Relaxed surfaces of Ta5Ti2W2Hg2B16 (R-3m)

Miller indices refer to the conventional cell with roughly a = 3.1 Å, c = 99.2 Å. A slab's termination, or an adsorbate's site, needn't be the most stable one. Unless it was free, the lattice is the bulk crystal's, which may come from another functional.

A (0001) slab (16 B, 2 Hg, 5 Ta, 2 Ti and 2 W atoms), relaxed in r2SCAN:
27
Lattice="3.0828 0 0 -1.5414 2.6698 0 0 0 45.3954" pbc="T T F"
Hg 0 0 7.438
W 0 1.78 9.845
B 0 0 11.242
B 1.541 0.89 11.25
Ta 0 1.78 12.885
B 0 0 14.57
B 1.541 0.89 14.569
Ti 0 1.78 16.158
B 0 0 17.727
B 1.541 0.89 17.726
Ta 0 1.78 19.402
B 0 0 21.042
B 1.541 0.89 21.042
Ta 0 1.78 22.698
B 0 0 24.353
B 1.541 0.89 24.353
Ta 0 1.78 25.993
B 0 0 27.669
B 1.541 0.89 27.668
Ti 0 1.78 29.237
B 0 0 30.826
B 1.541 0.89 30.825
Ta 0 1.78 32.511
B 0 0 34.145
B 1.541 0.89 34.154
W 0 1.78 35.551
Hg 1.541 0.89 37.957

A (0001) slab with O added as an adsorbate (48 B, 6 Hg, 1 O, 15 Ta, 6 Ti and 6 W atoms), relaxed in r2SCAN with the first 75 atoms held:
82
Lattice="0 5.3396 0 -4.6243 2.6698 0 0 0 45.3954" pbc="T T F"
Hg 0 0 6.188
Hg -1.541 2.67 6.188
Hg -3.083 5.34 6.188
W -3.083 1.78 8.595
W 0 1.78 8.595
W -1.541 4.45 8.595
B 0 0 9.992
B -1.541 0.89 10
B -1.541 2.67 9.992
B -3.083 3.56 10
B 0 3.56 10
B -3.083 5.34 9.992
Ta -3.083 1.78 11.635
Ta 0 1.78 11.635
Ta -1.541 4.45 11.635
B 0 0 13.32
B -1.541 0.89 13.319
B -1.541 2.67 13.32
B -3.083 3.56 13.319
B 0 3.56 13.319
B -3.083 5.34 13.32
Ti -3.083 1.78 14.908
Ti 0 1.78 14.908
Ti -1.541 4.45 14.908
B 0 0 16.477
B -1.541 0.89 16.476
B -1.541 2.67 16.477
B -3.083 3.56 16.476
B 0 3.56 16.476
B -3.083 5.34 16.477
Ta -3.083 1.78 18.152
Ta 0 1.78 18.152
Ta -1.541 4.45 18.152
B 0 0 19.792
B -1.541 0.89 19.792
B -1.541 2.67 19.792
B -3.083 3.56 19.792
B 0 3.56 19.792
B -3.083 5.34 19.792
Ta -3.083 1.78 21.448
Ta 0 1.78 21.448
Ta -1.541 4.45 21.448
B 0 0 23.103
B -1.541 0.89 23.103
B -1.541 2.67 23.103
B -3.083 3.56 23.103
B 0 3.56 23.103
B -3.083 5.34 23.103
Ta -3.083 1.78 24.743
Ta 0 1.78 24.743
Ta -1.541 4.45 24.743
B 0 0 26.419
B -1.541 0.89 26.418
B -1.541 2.67 26.419
B -3.083 3.56 26.418
B 0 3.56 26.418
B -3.083 5.34 26.419
Ti -3.083 1.78 27.987
Ti 0 1.78 27.987
Ti -1.541 4.45 27.987
B 0 0 29.576
B -1.541 0.89 29.575
B -1.541 2.67 29.576
B -3.083 3.56 29.575
B 0 3.56 29.575
B -3.083 5.34 29.576
Ta -3.083 1.78 31.261
Ta 0 1.78 31.261
Ta -1.541 4.45 31.261
B 0 0 32.895
B -1.541 0.89 32.904
B -1.541 2.67 32.895
B -3.083 3.56 32.904
B 0 3.56 32.904
B -3.083 5.34 32.895
W -3.083 1.78 34.261
W 0 1.78 34.337
W -1.541 4.45 34.337
Hg -1.51 0.872 36.691
Hg -0.032 3.541 36.691
Hg -3.083 3.597 36.691
O -3.083 1.78 37.976

A (0001) slab with O added as an adsorbate (48 B, 6 Hg, 1 O, 15 Ta, 6 Ti and 6 W atoms), relaxed in r2SCAN with the first 75 atoms held:
82
Lattice="0 5.3396 0 -4.6243 2.6698 0 0 0 45.3954" pbc="T T F"
Hg 0 0 6.188
Hg -1.541 2.67 6.188
Hg -3.083 5.34 6.188
W -3.083 1.78 8.595
W 0 1.78 8.595
W -1.541 4.45 8.595
B 0 0 9.992
B -1.541 0.89 10
B -1.541 2.67 9.992
B -3.083 3.56 10
B 0 3.56 10
B -3.083 5.34 9.992
Ta -3.083 1.78 11.635
Ta 0 1.78 11.635
Ta -1.541 4.45 11.635
B 0 0 13.32
B -1.541 0.89 13.319
B -1.541 2.67 13.32
B -3.083 3.56 13.319
B 0 3.56 13.319
B -3.083 5.34 13.32
Ti -3.083 1.78 14.908
Ti 0 1.78 14.908
Ti -1.541 4.45 14.908
B 0 0 16.477
B -1.541 0.89 16.476
B -1.541 2.67 16.477
B -3.083 3.56 16.476
B 0 3.56 16.476
B -3.083 5.34 16.477
Ta -3.083 1.78 18.152
Ta 0 1.78 18.152
Ta -1.541 4.45 18.152
B 0 0 19.792
B -1.541 0.89 19.792
B -1.541 2.67 19.792
B -3.083 3.56 19.792
B 0 3.56 19.792
B -3.083 5.34 19.792
Ta -3.083 1.78 21.448
Ta 0 1.78 21.448
Ta -1.541 4.45 21.448
B 0 0 23.103
B -1.541 0.89 23.103
B -1.541 2.67 23.103
B -3.083 3.56 23.103
B 0 3.56 23.103
B -3.083 5.34 23.103
Ta -3.083 1.78 24.743
Ta 0 1.78 24.743
Ta -1.541 4.45 24.743
B 0 0 26.419
B -1.541 0.89 26.418
B -1.541 2.67 26.419
B -3.083 3.56 26.418
B 0 3.56 26.418
B -3.083 5.34 26.419
Ti -3.083 1.78 27.987
Ti 0 1.78 27.987
Ti -1.541 4.45 27.987
B 0 0 29.576
B -1.541 0.89 29.575
B -1.541 2.67 29.576
B -3.083 3.56 29.575
B 0 3.56 29.575
B -3.083 5.34 29.576
Ta -3.083 1.78 31.261
Ta 0 1.78 31.261
Ta -1.541 4.45 31.261
B 0 0 32.895
B -1.541 0.89 32.904
B -1.541 2.67 32.895
B -3.083 3.56 32.904
B 0 3.56 32.904
B -3.083 5.34 32.895
W -3.081 1.779 34.312
W 0 1.782 34.312
W -1.543 4.449 34.312
Hg -1.598 0.923 36.679
Hg 0 3.494 36.679
Hg -3.026 3.592 36.679
O 0 0 37.915

A (0001) slab (48 B, 6 Hg, 15 Ta, 6 Ti and 6 W atoms), relaxed in HSE06+D4 with the first 75 atoms held:
81
Lattice="0 5.3396 0 -4.6243 2.6698 0 0 0 45.3954" pbc="T T F"
Hg 0 0 6.188
Hg -1.541 2.67 6.188
Hg -3.083 5.34 6.188
W -3.083 1.78 8.595
W 0 1.78 8.595
W -1.541 4.45 8.595
B 0 0 9.992
B -1.541 0.89 10
B -1.541 2.67 9.992
B -3.083 3.56 10
B 0 3.56 10
B -3.083 5.34 9.992
Ta -3.083 1.78 11.635
Ta 0 1.78 11.635
Ta -1.541 4.45 11.635
B 0 0 13.32
B -1.541 0.89 13.319
B -1.541 2.67 13.32
B -3.083 3.56 13.319
B 0 3.56 13.319
B -3.083 5.34 13.32
Ti -3.083 1.78 14.908
Ti 0 1.78 14.908
Ti -1.541 4.45 14.908
B 0 0 16.477
B -1.541 0.89 16.476
B -1.541 2.67 16.477
B -3.083 3.56 16.476
B 0 3.56 16.476
B -3.083 5.34 16.477
Ta -3.083 1.78 18.152
Ta 0 1.78 18.152
Ta -1.541 4.45 18.152
B 0 0 19.792
B -1.541 0.89 19.792
B -1.541 2.67 19.792
B -3.083 3.56 19.792
B 0 3.56 19.792
B -3.083 5.34 19.792
Ta -3.083 1.78 21.448
Ta 0 1.78 21.448
Ta -1.541 4.45 21.448
B 0 0 23.103
B -1.541 0.89 23.103
B -1.541 2.67 23.103
B -3.083 3.56 23.103
B 0 3.56 23.103
B -3.083 5.34 23.103
Ta -3.083 1.78 24.743
Ta 0 1.78 24.743
Ta -1.541 4.45 24.743
B 0 0 26.419
B -1.541 0.89 26.418
B -1.541 2.67 26.419
B -3.083 3.56 26.418
B 0 3.56 26.418
B -3.083 5.34 26.419
Ti -3.083 1.78 27.987
Ti 0 1.78 27.987
Ti -1.541 4.45 27.987
B 0 0 29.576
B -1.541 0.89 29.575
B -1.541 2.67 29.576
B -3.083 3.56 29.575
B 0 3.56 29.575
B -3.083 5.34 29.576
Ta -3.083 1.78 31.261
Ta 0 1.78 31.261
Ta -1.541 4.45 31.261
B 0 0 32.895
B -1.541 0.89 32.904
B -1.541 2.67 32.895
B -3.083 3.56 32.904
B 0 3.56 32.904
B -3.083 5.34 32.895
W -3.083 1.78 34.266
W 0 1.78 34.266
W -1.541 4.45 34.266
Hg -1.541 0.89 36.64
Hg -3.083 3.56 36.64
Hg 0 3.56 36.64

A (0001) slab with O added as an adsorbate (48 B, 6 Hg, 1 O, 15 Ta, 6 Ti and 6 W atoms), relaxed in HSE06+D4 with the first 75 atoms held:
82
Lattice="0 5.3396 0 -4.6243 2.6698 0 0 0 45.3954" pbc="T T F"
Hg 0 0 6.188
Hg -1.541 2.67 6.188
Hg -3.083 5.34 6.188
W -3.083 1.78 8.595
W 0 1.78 8.595
W -1.541 4.45 8.595
B 0 0 9.992
B -1.541 0.89 10
B -1.541 2.67 9.992
B -3.083 3.56 10
B 0 3.56 10
B -3.083 5.34 9.992
Ta -3.083 1.78 11.635
Ta 0 1.78 11.635
Ta -1.541 4.45 11.635
B 0 0 13.32
B -1.541 0.89 13.319
B -1.541 2.67 13.32
B -3.083 3.56 13.319
B 0 3.56 13.319
B -3.083 5.34 13.32
Ti -3.083 1.78 14.908
Ti 0 1.78 14.908
Ti -1.541 4.45 14.908
B 0 0 16.477
B -1.541 0.89 16.476
B -1.541 2.67 16.477
B -3.083 3.56 16.476
B 0 3.56 16.476
B -3.083 5.34 16.477
Ta -3.083 1.78 18.152
Ta 0 1.78 18.152
Ta -1.541 4.45 18.152
B 0 0 19.792
B -1.541 0.89 19.792
B -1.541 2.67 19.792
B -3.083 3.56 19.792
B 0 3.56 19.792
B -3.083 5.34 19.792
Ta -3.083 1.78 21.448
Ta 0 1.78 21.448
Ta -1.541 4.45 21.448
B 0 0 23.103
B -1.541 0.89 23.103
B -1.541 2.67 23.103
B -3.083 3.56 23.103
B 0 3.56 23.103
B -3.083 5.34 23.103
Ta -3.083 1.78 24.743
Ta 0 1.78 24.743
Ta -1.541 4.45 24.743
B 0 0 26.419
B -1.541 0.89 26.418
B -1.541 2.67 26.419
B -3.083 3.56 26.418
B 0 3.56 26.418
B -3.083 5.34 26.419
Ti -3.083 1.78 27.987
Ti 0 1.78 27.987
Ti -1.541 4.45 27.987
B 0 0 29.576
B -1.541 0.89 29.575
B -1.541 2.67 29.576
B -3.083 3.56 29.575
B 0 3.56 29.575
B -3.083 5.34 29.576
Ta -3.083 1.78 31.261
Ta 0 1.78 31.261
Ta -1.541 4.45 31.261
B 0 0 32.895
B -1.541 0.89 32.904
B -1.541 2.67 32.895
B -3.083 3.56 32.904
B 0 3.56 32.904
B -3.083 5.34 32.895
W -3.083 1.78 34.218
W 0 1.78 34.293
W -1.541 4.45 34.293
Hg -1.523 0.879 36.621
Hg -0.018 3.549 36.621
Hg -3.083 3.581 36.621
O -3.083 1.78 37.897
